Relaxed structures: P213 CoSi(100) on I-42d AgAlSe2(101)

4 cells of CoSi(100) on 2 of AgAlSe2(101), with [011] along [010]; the film is strained by +0.3% and −3.4% in the plane and +1.5% along its normal. The learned potential PET-MAD placed the film on the substrate, for up to three pairs of terminations. DFT then relaxed up to 6 Å on each side of the interface, with the rest of the substrate held and the rest of the film rigid, and the same atoms of each slab alone.

The interface (16 Ag, 16 Al, 48 Co, 32 Se and 48 Si atoms), relaxed in r2SCAN+rVV10:
160
Lattice="5.9761 0 0 0 12.4091 0 0 0 46.08" pbc="T T F"
Se 1.581 0.528 6.544
Se 4.569 6.733 6.544
Se 1.657 4.367 7.368
Se 4.645 10.572 7.368
Al 2.615 2.254 7.652
Al 5.603 8.458 7.652
Al 3.016 6.144 8.204
Al 0.028 12.348 8.204
Se 4.627 1.885 8.791
Se 1.639 8.09 8.791
Ag 0.173 3.979 9.497
Ag 3.161 10.183 9.497
Se 4.255 5.691 10.223
Se 1.267 11.896 10.223
Ag 3 1.404 10.81
Ag 0.012 7.609 10.81
Se 1.494 3.408 11.714
Se 4.482 9.613 11.714
Al 2.988 5.214 12.177
Al 0 11.418 12.177
Se 4.7 0.92 12.832
Se 1.712 7.125 12.832
Al 0 2.831 13.487
Al 2.988 9.036 13.487
Se 4.482 4.637 13.95
Se 1.494 10.842 13.95
Ag 2.988 0.448 14.796
Ag 0 6.653 14.796
Se 1.276 2.359 15.451
Se 4.264 8.564 15.451
Ag 2.988 4.27 16.105
Ag 0 10.475 16.105
Se 4.482 0.082 16.951
Se 1.494 6.286 16.951
Al 0 1.887 17.415
Al 2.988 8.092 17.415
Se 4.7 3.798 18.07
Se 1.712 10.003 18.07
Al 0 5.709 18.724
Al 2.988 11.914 18.724
Se 1.494 1.311 19.188
Se 4.482 7.515 19.188
Ag 2.988 3.326 20.034
Ag 0 9.531 20.034
Se 1.276 5.237 20.688
Se 4.264 11.442 20.688
Ag 0.191 0.723 21.393
Ag 3.043 7.106 21.396
Se 4.642 2.817 21.995
Se 1.49 9.115 22.145
Al 0.028 4.675 22.636
Al 3.047 10.859 22.666
Se 1.794 0.359 23.405
Se 4.635 6.476 23.456
Al 3.063 2.38 23.701
Al 0.061 8.377 23.961
Se 1.772 4.279 24.222
Se 4.59 10.301 24.463
Se 1.708 7.656 25.449
Se 4.53 2.099 25.606
Ag 0.248 12.176 25.6
Ag 4.784 5.824 26.023
Ag 2.413 10.192 26.065
Ag 1.18 2.644 26.157
Si 3.536 1.472 27.683
Co 4.56 3.652 27.683
Si 0.64 4.706 27.72
Co 1.526 6.813 27.688
Co 1.486 0.563 27.815
Si 3.626 7.771 27.805
Co 4.511 9.876 27.776
Si 0.604 10.831 27.76
Si 3.066 5.237 28.37
Si 0.084 8.382 28.444
Si 3.058 11.487 28.417
Si 0.096 2.143 28.55
Co 2.159 3.096 28.627
Co 5.11 6.197 28.627
Co 2.143 9.286 28.694
Co 5.109 12.381 28.665
Si 2.132 1.203 29.936
Co 4.254 2.17 29.875
Si 5.126 4.299 29.889
Co 1.287 5.306 29.865
Si 2.148 7.406 29.929
Co 4.277 8.381 29.939
Si 5.126 10.507 29.937
Co 1.283 11.478 29.922
Si 2.724 3.748 30.746
Si 5.705 0.633 30.769
Co 0.65 2.842 30.818
Co 3.64 5.923 30.814
Si 5.713 6.835 30.762
Co 0.651 9.035 30.828
Si 2.725 9.948 30.784
Co 3.633 12.151 30.835
Co 1.537 0.622 32.118
Co 4.526 3.727 32.107
Co 1.54 6.823 32.115
Co 4.529 9.93 32.13
Si 3.661 1.604 32.158
Si 0.672 4.701 32.152
Si 3.661 7.794 32.162
Si 0.671 10.901 32.164
Si 0.101 2.184 32.983
Co 2.171 3.084 33.039
Si 3.089 5.286 32.983
Co 5.159 6.186 33.039
Si 0.101 8.388 32.983
Co 2.171 9.288 33.039
Si 3.089 11.49 32.983
Co 5.159 12.391 33.039
Co 4.274 2.188 34.335
Co 1.286 5.291 34.335
Co 4.274 8.393 34.335
Co 1.286 11.495 34.335
Si 2.144 1.224 34.379
Si 5.133 4.326 34.379
Si 2.144 7.428 34.379
Si 5.133 10.53 34.379
Si 5.705 0.64 35.196
Co 0.651 2.832 35.242
Si 2.716 3.742 35.196
Co 3.639 5.934 35.242
Si 5.705 6.845 35.196
Co 0.651 9.037 35.242
Si 2.716 9.947 35.196
Co 3.639 12.139 35.242
Co 1.533 0.632 36.517
Co 4.521 3.735 36.517
Co 1.533 6.837 36.517
Co 4.521 9.939 36.517
Si 3.656 1.596 36.583
Si 0.668 4.699 36.583
Si 3.656 7.801 36.583
Si 0.668 10.903 36.583
Si 0.106 2.182 37.414
Co 2.174 3.095 37.403
Si 3.094 5.284 37.414
Co 5.162 6.197 37.403
Si 0.106 8.386 37.414
Co 2.174 9.3 37.403
Si 3.094 11.489 37.414
Co 5.162 12.402 37.403
Co 4.239 2.212 38.693
Co 1.251 5.314 38.693
Co 4.239 8.416 38.693
Co 1.251 11.519 38.693
Si 2.14 1.23 38.905
Si 5.128 4.332 38.905
Si 2.14 7.434 38.905
Si 5.128 10.537 38.905
Co 0.699 2.827 39.522
Co 3.687 5.929 39.522
Co 0.699 9.031 39.522
Co 3.687 12.134 39.522
Si 5.741 0.72 39.599
Si 2.753 3.822 39.599
Si 5.741 6.925 39.599
Si 2.753 10.027 39.599

The strained slab of P213 CoSi(100) alone (48 Co and 48 Si atoms), relaxed in r2SCAN+rVV10:
96
Lattice="5.9761 0 0 0 12.4091 0 0 0 25.6" pbc="T T F"
Co 1.53 0.564 6.92
Si 3.596 1.539 6.877
Co 4.518 3.667 6.92
Si 0.608 4.641 6.877
Co 1.53 6.769 6.92
Si 3.596 7.743 6.877
Co 4.518 9.871 6.92
Si 0.608 10.846 6.877
Si 0.071 2.145 7.532
Si 3.059 5.247 7.532
Si 0.071 8.349 7.532
Si 3.059 11.451 7.532
Co 2.129 3.076 7.76
Co 5.117 6.178 7.76
Co 2.129 9.28 7.759
Co 5.117 12.383 7.76
Si 2.146 1.183 9.045
Co 4.272 2.15 9.04
Si 5.134 4.285 9.045
Co 1.284 5.253 9.04
Si 2.146 7.387 9.045
Co 4.272 8.355 9.04
Si 5.135 10.489 9.045
Co 1.284 11.457 9.04
Si 5.716 0.611 9.876
Co 0.652 2.807 9.942
Si 2.728 3.713 9.876
Co 3.64 5.909 9.942
Si 5.716 6.815 9.876
Co 0.652 9.011 9.942
Si 2.728 9.917 9.876
Co 3.64 12.114 9.942
Co 1.542 0.597 11.237
Co 4.53 3.699 11.237
Co 1.542 6.801 11.237
Co 4.53 9.904 11.237
Si 3.665 1.57 11.278
Si 0.677 4.672 11.278
Si 3.665 7.775 11.278
Si 0.677 10.877 11.278
Si 0.104 2.157 12.102
Si 3.092 5.26 12.102
Si 0.104 8.362 12.102
Si 3.092 11.464 12.102
Co 2.175 3.058 12.157
Co 5.163 6.16 12.157
Co 2.175 9.262 12.157
Co 5.163 12.364 12.157
Si 2.148 1.197 13.497
Co 4.277 2.162 13.453
Si 5.136 4.3 13.497
Co 1.289 5.264 13.453
Si 2.148 7.402 13.497
Co 4.277 8.367 13.453
Si 5.136 10.504 13.497
Co 1.289 11.469 13.453
Si 5.708 0.614 14.314
Si 2.72 3.716 14.314
Si 5.708 6.818 14.314
Si 2.72 9.921 14.314
Co 0.654 2.806 14.36
Co 3.643 5.908 14.36
Co 0.654 9.01 14.36
Co 3.643 12.113 14.36
Co 1.536 0.606 15.635
Co 4.524 3.709 15.635
Co 1.536 6.811 15.635
Co 4.524 9.913 15.635
Si 3.66 1.57 15.701
Si 0.672 4.672 15.701
Si 3.66 7.775 15.701
Si 0.672 10.877 15.701
Si 0.109 2.155 16.532
Co 2.177 3.069 16.521
Si 3.097 5.258 16.532
Co 5.165 6.171 16.521
Si 0.109 8.36 16.532
Co 2.177 9.274 16.521
Si 3.097 11.462 16.532
Co 5.165 12.376 16.521
Co 4.243 2.186 17.811
Co 1.255 5.288 17.811
Co 4.243 8.39 17.811
Co 1.255 11.492 17.811
Si 2.144 1.204 18.023
Si 5.132 4.306 18.023
Si 2.144 7.408 18.023
Si 5.132 10.511 18.023
Co 0.702 2.801 18.64
Co 3.69 5.903 18.64
Co 0.702 9.005 18.64
Co 3.69 12.107 18.64
Si 5.745 0.694 18.717
Si 2.757 3.796 18.717
Si 5.745 6.898 18.717
Si 2.757 10.001 18.717

The interface (16 Ag, 16 Al, 48 Co, 32 Se and 48 Si atoms), relaxed in r2SCAN+rVV10:
160
Lattice="5.9761 0 0 0 12.4091 0 0 0 48" pbc="T T F"
Se 3.868 2.917 7.438
Se 0.88 9.122 7.438
Ag 5.735 1.438 8.034
Ag 2.747 7.642 8.034
Ag 5.642 4.197 8.812
Ag 2.654 10.402 8.812
Se 1.631 0.427 9.299
Se 4.619 6.631 9.299
Al 3.069 2.38 9.583
Al 0.081 8.584 9.583
Se 1.736 4.245 10.361
Se 4.724 10.45 10.361
Al 2.989 6.187 11.006
Al 0.001 12.392 11.006
Se 4.474 1.778 11.461
Se 1.486 7.982 11.461
Ag 0 3.775 12.307
Ag 2.988 9.979 12.307
Se 4.264 5.686 12.961
Se 1.276 11.89 12.961
Ag 2.988 1.392 13.616
Ag 0 7.597 13.616
Se 1.494 3.408 14.462
Se 4.482 9.613 14.462
Al 2.988 5.214 14.925
Al 0 11.418 14.925
Se 4.7 0.92 15.58
Se 1.712 7.125 15.58
Al 0 2.831 16.235
Al 2.988 9.036 16.235
Se 4.482 4.637 16.699
Se 1.494 10.842 16.699
Ag 2.988 0.448 17.544
Ag 0 6.653 17.544
Se 1.276 2.359 18.199
Se 4.264 8.564 18.199
Ag 2.988 4.27 18.853
Ag 0 10.475 18.853
Se 4.482 0.082 19.699
Se 1.494 6.286 19.699
Al 0 1.887 20.163
Al 2.988 8.092 20.163
Se 4.7 3.798 20.818
Se 1.712 10.003 20.818
Al 0 5.709 21.472
Al 2.988 11.914 21.472
Se 1.494 1.311 21.936
Se 4.482 7.515 21.936
Ag 5.929 9.561 22.753
Ag 2.998 3.33 22.855
Se 1.288 5.299 23.431
Se 4.309 11.515 23.372
Ag 0.144 0.934 24.157
Ag 3.301 6.932 24.281
Se 1.671 9.025 24.703
Se 4.539 2.838 24.978
Al 5.928 4.723 25.329
Al 2.989 10.92 25.278
Se 1.845 0.428 26.122
Se 4.872 6.624 26.389
Se 4.949 10.825 26.63
Se 1.744 4.107 26.731
Al 0.518 8.557 26.737
Al 3.292 2.261 26.989
Si 2.269 0.492 28.675
Co 1.386 2.851 28.723
Co 4.436 5.887 28.705
Co 4.43 11.992 28.737
Si 5.276 3.763 28.768
Si 2.327 6.846 28.793
Co 1.41 8.895 28.817
Si 5.325 9.857 28.838
Si 5.846 1.228 29.368
Co 3.755 2.156 29.43
Si 2.834 10.533 29.449
Si 2.862 4.413 29.469
Si 5.846 7.438 29.518
Co 0.796 5.296 29.726
Co 3.78 8.383 29.71
Co 0.79 11.453 29.703
Co 1.656 1.288 30.839
Si 3.797 0.311 30.878
Si 0.785 3.396 30.937
Co 4.633 4.383 30.909
Co 4.631 10.583 30.935
Si 3.788 6.505 30.961
Co 1.664 7.468 30.988
Si 0.809 9.598 30.991
Si 3.195 2.807 31.719
Co 5.261 1.92 31.8
Co 2.291 5.022 31.845
Si 0.216 5.933 31.815
Si 3.201 9.05 31.807
Co 2.297 11.266 31.843
Si 0.212 12.16 31.769
Co 5.277 8.135 31.865
Co 1.404 2.82 33.122
Co 4.383 5.913 33.145
Co 4.385 12.141 33.119
Si 2.263 0.703 33.164
Si 5.249 3.781 33.167
Si 2.267 6.892 33.194
Co 1.393 9.027 33.156
Si 5.248 10.01 33.184
Si 5.823 1.28 34.001
Si 2.835 4.383 34.001
Si 5.823 7.485 34.001
Si 2.835 10.587 34.001
Co 3.753 2.181 34.057
Co 0.765 5.283 34.057
Co 3.753 8.385 34.057
Co 0.765 11.487 34.057
Si 3.78 0.32 35.397
Co 1.65 1.285 35.353
Si 0.791 3.422 35.397
Co 4.638 4.388 35.353
Si 3.78 6.525 35.397
Co 1.65 7.49 35.353
Si 0.791 9.627 35.397
Co 4.638 10.592 35.353
Si 3.208 2.839 36.214
Si 0.22 5.941 36.214
Si 3.208 9.044 36.214
Si 0.22 12.146 36.214
Co 5.273 1.929 36.26
Co 2.285 5.031 36.26
Co 5.273 8.133 36.26
Co 2.285 11.236 36.26
Co 1.403 2.832 37.534
Co 4.391 5.934 37.534
Co 1.403 9.036 37.534
Co 4.391 12.138 37.534
Si 2.268 0.693 37.6
Si 5.256 3.795 37.6
Si 2.268 6.898 37.6
Si 5.256 10 37.6
Si 5.818 1.278 38.431
Co 3.75 2.192 38.421
Si 2.83 4.381 38.431
Co 0.762 5.294 38.421
Si 5.818 7.483 38.431
Co 3.75 8.396 38.421
Si 2.83 10.585 38.431
Co 0.762 11.499 38.421
Co 1.685 1.309 39.711
Co 4.673 4.411 39.711
Co 1.685 7.513 39.711
Co 4.673 10.615 39.711
Si 3.784 0.327 39.923
Si 0.796 3.429 39.923
Si 3.784 6.531 39.923
Si 0.796 9.633 39.923
Co 5.226 1.924 40.54
Co 2.237 5.026 40.54
Co 5.226 8.128 40.54
Co 2.237 11.23 40.54
Si 3.171 2.919 40.617
Si 0.183 6.021 40.617
Si 3.171 9.124 40.617
Si 0.183 12.226 40.617
